Relaxed structures: Ibam Na3AgO2(112) on P4mm BaTiO3(110)

1 cell of Na3AgO2(112) on 3 of BaTiO3(110), with [11-1] along [1-11]; the film is strained by +3.4% and −3.1% in the plane and +0.1% along its normal. The learned potential PET-MAD placed the film on the substrate, for up to three pairs of terminations. DFT then relaxed up to 6 Å on each side of the interface, with the rest of the substrate held and the rest of the film rigid, and the same atoms of each slab alone.

The interface (18 Ag, 21 Ba, 54 Na, 99 O and 21 Ti atoms), relaxed in r2SCAN+rVV10:
213
Lattice="4.0379 5.6231 0 -8.0758 5.6231 0 0 0 56" pbc="T T F"
O -6.103 7.019 6.614
O -2.065 7.019 6.614
O 1.973 7.019 6.614
Ba -4.04 5.618 7.635
Ba -0.002 5.618 7.635
Ba -4.04 11.241 7.635
O -4.111 2.929 7.797
O -0.074 2.929 7.797
O -4.111 8.552 7.797
Ti -1.979 2.592 7.878
Ti -6.017 8.215 7.878
Ti -1.979 8.215 7.878
O -6.12 4.353 9.121
O -2.082 4.353 9.121
O 1.956 4.353 9.121
O -2.053 1.456 9.285
O -6.091 7.079 9.285
O -2.053 7.079 9.285
Ba 0.016 2.79 10.634
Ti -5.972 5.542 10.591
Ti -1.935 5.542 10.591
Ti 2.103 5.542 10.591
O -4.129 5.612 10.589
O -0.091 5.612 10.589
O 3.947 5.612 10.589
Ba -4.022 8.413 10.634
Ba 0.016 8.413 10.634
O -2.063 4.217 12.017
O 1.974 4.217 12.017
O -6.101 7.029 12.017
O -2.063 7.029 12.017
O 1.974 7.029 12.017
O -2.063 9.841 12.017
Ti -1.951 2.812 13.422
O -0.085 2.812 13.422
Ba -8.063 5.623 13.422
Ba -4.025 5.623 13.422
Ba 0.013 5.623 13.422
Ti -5.989 8.435 13.422
O -4.123 8.435 13.422
Ti -1.951 8.435 13.422
O -0.085 8.435 13.422
O -2.063 4.217 14.828
O 1.974 4.217 14.828
O -6.101 7.029 14.828
O -2.063 7.029 14.828
O 1.974 7.029 14.828
O -2.063 9.841 14.828
Ba -4.025 2.812 16.234
Ba 0.013 2.812 16.234
Ti -5.989 5.623 16.234
O -4.123 5.623 16.234
Ti -1.951 5.623 16.234
O -0.085 5.623 16.234
Ti 2.087 5.623 16.234
O 3.953 5.623 16.234
Ba -4.025 8.435 16.234
O -2.063 4.217 17.64
O 1.974 4.217 17.64
O -6.101 7.029 17.64
O -2.063 7.029 17.64
O 1.974 7.029 17.64
O -2.063 9.841 17.64
Ti -1.951 2.812 19.046
O -0.085 2.812 19.046
Ba -8.063 5.623 19.046
Ba -4.025 5.623 19.046
Ba 0.013 5.623 19.046
Ti -5.989 8.435 19.046
O -4.123 8.435 19.046
Ti -1.951 8.435 19.046
O -0.085 8.435 19.046
O 1.974 4.209 20.416
O -2.073 7.037 20.443
O 1.97 7.045 20.425
O -2.074 4.209 20.456
O -6.101 7.037 20.493
O -2.057 9.836 20.49
Ti -1.942 5.544 21.838
O -0.095 5.616 21.843
O 3.957 5.644 21.842
Ti 2.113 5.727 21.834
Ba -4.02 8.439 21.794
Ba -4.029 2.811 21.887
Ba 0.004 2.81 21.861
Ti -6.006 5.601 21.912
O -4.135 5.626 21.903
O 1.971 4.253 23.198
O 1.96 6.999 23.189
O -2.072 4.283 23.26
O -2.039 7.003 23.264
O -6.149 4.282 23.355
O -6.103 6.962 23.391
Ti 2.106 2.972 24.459
Ti -2.038 8.266 24.579
O -4.093 8.437 24.562
O -0.035 2.784 24.652
Ba -3.986 5.575 24.651
Ba 0.044 5.627 24.659
O -0.159 8.533 24.712
Ba -0.077 0.08 24.841
Ti -1.937 2.857 24.902
O 2.075 3.902 25.996
O 1.853 7.083 25.956
O -2.279 7.288 26.084
O -1.902 4.182 26.225
Na 0.473 2.846 26.949
Na -0.164 7.956 26.966
Na -4.162 8.466 27.283
O 0.211 0.775 27.404
Ag -6.343 5.13 27.73
Ag -0.731 5.206 27.731
Na 2.333 5.219 27.787
Na -3.405 5.482 27.893
Na -1.778 2.17 28.258
O -4.894 3.888 28.253
O 0.554 6.375 28.797
O -5.401 8.947 29.174
Na 0.948 1.675 29.519
Na -1.392 7.651 29.547
O -3.076 6.177 29.991
Ag -1.942 4.49 30.218
Na 1.009 4.505 30.244
Ag -3.959 10.126 30.155
O -0.81 2.798 30.416
Na -4.866 4.638 30.372
Na 1.109 7.274 30.831
Na -4.784 7.392 30.782
O -6.674 5.774 31.21
O -0.714 8.292 31.751
Na -0.542 1.126 32.035
Na -2.49 6.764 32.109
O 1.485 5.542 32.357
Ag -3.379 3.908 32.724
Na -0.337 3.9 32.724
Ag 2.68 3.902 32.722
Na -2.381 9.533 32.721
O -4.204 7.886 33.09
Na -6.238 6.673 33.355
Na -0.2 6.677 33.374
O -2.016 5.165 33.732
O -0.085 2.045 34.212
Na 2.133 6.149 34.57
Na -3.942 6.155 34.592
O -5.975 4.939 34.855
Na -1.765 3.307 35.219
Ag 1.275 3.304 35.222
Na -3.76 8.92 35.222
Ag -0.742 8.922 35.22
O 0.45 7.283 35.588
Na -7.66 6.074 35.872
Na -1.584 6.07 35.853
O 2.637 4.562 36.23
O -3.508 7.065 36.71
Na -5.327 5.545 37.068
Na 0.712 5.551 37.09
O -1.322 4.335 37.353
Na -3.144 2.693 37.72
Ag -0.127 2.696 37.718
Na -5.188 8.327 37.717
Ag -2.148 8.324 37.72
O -7.01 6.68 38.086
Na -3.006 5.471 38.37
Na 3.07 5.467 38.351
O -4.823 3.958 38.728
O 1.146 6.461 39.208
Na -6.748 4.948 39.588
Na -0.673 4.942 39.566
O -4.744 9.355 39.851
Ag -1.532 2.098 40.218
Na -6.566 7.713 40.218
Ag -3.549 7.715 40.216
Na -0.534 7.723 40.215
O -2.357 6.076 40.585
Na -4.391 4.863 40.849
Na 1.647 4.867 40.868
O -0.169 3.355 41.226
O -6.314 5.858 41.706
Na -2.095 4.345 42.086
Na -4.096 9.962 42.065
O -4.128 3.129 42.349
Na 0.081 1.497 42.713
Ag -4.954 7.117 42.716
Na -1.913 7.11 42.716
Ag 1.105 7.112 42.714
O 2.297 5.473 43.083
Na 0.263 4.26 43.347
Na -5.813 4.264 43.367
O -3.593 8.383 43.72
O -1.686 5.208 44.192
Na -3.472 3.724 44.54
Na 2.585 3.759 44.566
O 0.544 2.52 44.825
Na -1.262 0.904 45.175
Ag -6.333 6.502 45.208
Na -3.318 6.507 45.201
Ag -0.321 6.451 45.16
O -5.139 4.86 45.652
Na -3.134 9.283 45.858
Na -1.254 3.633 46.012
O -2.996 2.092 46.097
O 3.076 4.725 46.773
Na 1.256 3.278 46.908
Na -0.789 8.627 47.058
O -2.926 7.535 47.305
Na 1.325 6.036 47.629
Ag -7.719 6.039 47.718
Na -4.723 6.087 47.668
Ag -1.693 5.963 47.779
O -0.32 4.488 47.972
Na -4.485 8.726 48.431
O -6.371 7.365 48.521
Na 0.077 2.948 49.429

The strained slab of Ibam Na3AgO2(112) alone (18 Ag, 54 Na and 36 O atoms), relaxed in r2SCAN+rVV10:
108
Lattice="4.0379 5.6231 0 -8.0758 5.6231 0 0 0 38.4" pbc="T T F"
Na -0.318 2.486 7.478
O -1.954 3.687 8.372
Na 0.193 7.944 8.481
O 0.07 0.925 8.906
Ag -6.641 5.068 9.107
Na -3.609 4.961 9.242
Ag -0.608 5.015 9.168
Na 2.462 5.013 9.28
O -1.368 9.128 9.579
Na -3.505 8.038 9.857
Na -1.51 2.138 9.992
O 0.704 6.319 10.116
O -5.335 8.953 10.799
Na 1.006 1.783 10.87
Na -1.165 7.373 11.041
O -3.191 6.176 11.241
Na -5.016 4.534 11.704
Ag -2.002 4.531 11.694
Na 1.003 4.506 11.733
Ag -3.974 10.219 11.75
O -0.797 2.894 12.07
Na 1.197 7.278 12.349
Na -4.867 7.319 12.368
O -6.641 5.839 12.717
O -0.7 8.276 13.182
Na -2.522 6.766 13.535
Na -0.506 1.172 13.56
O 1.48 5.557 13.837
Ag -3.384 3.922 14.203
Na -0.342 3.914 14.204
Ag 2.675 3.917 14.201
Na -2.386 9.548 14.201
O -4.208 7.901 14.57
Na -6.242 6.688 14.835
Na -0.204 6.692 14.854
O -2.021 5.179 15.212
O -0.09 2.059 15.691
Na 2.129 6.163 16.05
Na -3.946 6.169 16.072
O -5.98 4.953 16.335
Na -1.77 3.321 16.699
Ag 1.27 3.319 16.701
Na -3.764 8.934 16.702
Ag -0.747 8.937 16.7
O 0.445 7.297 17.068
Na -1.589 6.084 17.333
Na -7.665 6.089 17.352
O 2.632 4.576 17.71
O -3.512 7.079 18.19
Na -5.332 5.56 18.548
Na 0.707 5.566 18.57
O -1.326 4.35 18.833
Na -3.149 2.708 19.2
Ag -0.131 2.71 19.198
Na -5.192 8.341 19.197
Ag -2.152 8.338 19.2
O -7.015 6.694 19.566
Na 3.065 5.481 19.831
Na -3.011 5.485 19.85
O -4.828 3.973 20.208
O 1.141 6.476 20.688
Na -0.678 4.957 21.046
Na -6.753 4.962 21.068
O -4.749 9.37 21.331
Ag -1.537 2.112 21.698
Na 1.505 2.104 21.698
Ag -3.554 7.73 21.696
Na -0.539 7.738 21.695
O -2.361 6.091 22.064
Na -4.395 4.878 22.329
Na 1.643 4.882 22.348
O -0.174 3.369 22.706
O -6.319 5.873 23.186
Na -4.1 9.976 23.544
Na -2.099 4.359 23.566
O -4.133 3.143 23.829
Na 0.077 1.511 24.193
Ag -4.959 7.132 24.196
Na -1.917 7.124 24.196
Ag 1.1 7.126 24.194
O 2.292 5.487 24.563
Na -5.818 4.279 24.847
Na 0.258 4.274 24.827
O -3.598 8.397 25.2
O -1.691 5.222 25.672
Na -3.476 3.738 26.02
Na 2.58 3.774 26.046
O 0.539 2.535 26.305
Ag -0.326 6.465 26.64
Na -1.267 0.918 26.655
Ag -6.338 6.517 26.688
Na -3.323 6.521 26.681
O -5.143 4.874 27.132
Na -3.139 9.297 27.338
Na -1.259 3.647 27.492
O -3.001 2.107 27.577
O 3.072 4.739 28.253
Na 1.251 3.293 28.388
Na -0.794 8.641 28.538
O -2.931 7.55 28.785
Na -4.727 6.101 29.148
Na 1.321 6.05 29.109
Ag -7.724 6.053 29.198
Ag -1.698 5.978 29.259
O -0.325 4.502 29.452
Na -4.49 8.741 29.911
O -6.375 7.379 30.001
Na 0.073 2.963 30.909
